Trigonal ScBiSe3 from first principles

The starting structure is a guess, made by putting other elements into a structure that a learned potential had relaxed, and scaling its cell.

Our DFT code relaxed the cell in r2SCAN+D3(BJ), with our DFT code's soft PAW datasets, plane waves to 500 eV, Gaussian smearing of 0.02 eV. A copy was also relaxed with rVV10 (our DFT code) and the machine-learned potential MACE-MPA-0+D3(BJ).

Computing times, on virtual CPUs of a shared AMD EPYC server
Method | k-points | One run
r2SCAN+D3(BJ) (our DFT code) | 7×7×7 | 53 s on 1 CPU
r2SCAN+D3(BJ) (VASP) | 7×7×7 | not given
rVV10 (our DFT code) | 7×7×7 | 44 s on 1 CPU
mBJ (VASP) | 7×7×7 | not given
DSH (our DFT code) | 4×4×4 | 72 s on 1 CPU
HSE06+D3(BJ) (our DFT code) | 3×3×3 | 34 s on 1 CPU
DSH (VASP) | 4×4×4 | not given
HSE06+D3(BJ) (VASP) | 4×4×4 | not given
MACE-MPA-0+D3(BJ) | n/a | under 1 s on 1 CPU
One run is the wall time to compute the 5-atom cell from scratch, at fixed geometry with those k-points, plus any analysis of its bands, orbitals and charges, which differs between methods. One run of DSH (our DFT code) leaves out the run for its permittivity. One run of DSH (VASP) leaves out the run for its permittivity. Semilocal runs correct the energies, forces and stresses of HSE06+D3(BJ) (our DFT code) for a coarse k-mesh, and a single run's time leaves them out.

The crystal is trigonal (R3m). Its primitive cell in POSCAR format:
ScBiSe3
1.0
3.9828 0 0
-1.9914 -3.4492 0
0 2.2995 -9.5823
Sc Se Bi
1 3 1
Direct
0.0017 0.0034 0.0052
0.3801 0.7602 0.1403
0.6105 0.2209 0.8314
0.8153 0.6305 0.4458
0.2042 0.4083 0.6125

Sc has 6 Se at 2.64 to 2.84 Å; Bi has 6 Se at 2.80 to 3.11 Å.

Method | Formation energy (eV/atom) | Bulk modulus (GPa) | Shear modulus (GPa)
r2SCAN+D3(BJ) | −1.176 | n/a | n/a
rVV10 | −0.998 | 38 | 21
MACE-MPA-0+D3(BJ) | −1.060 | 41 | 21

At 0 K, rVV10 finds no imaginary vibration at the zone centre.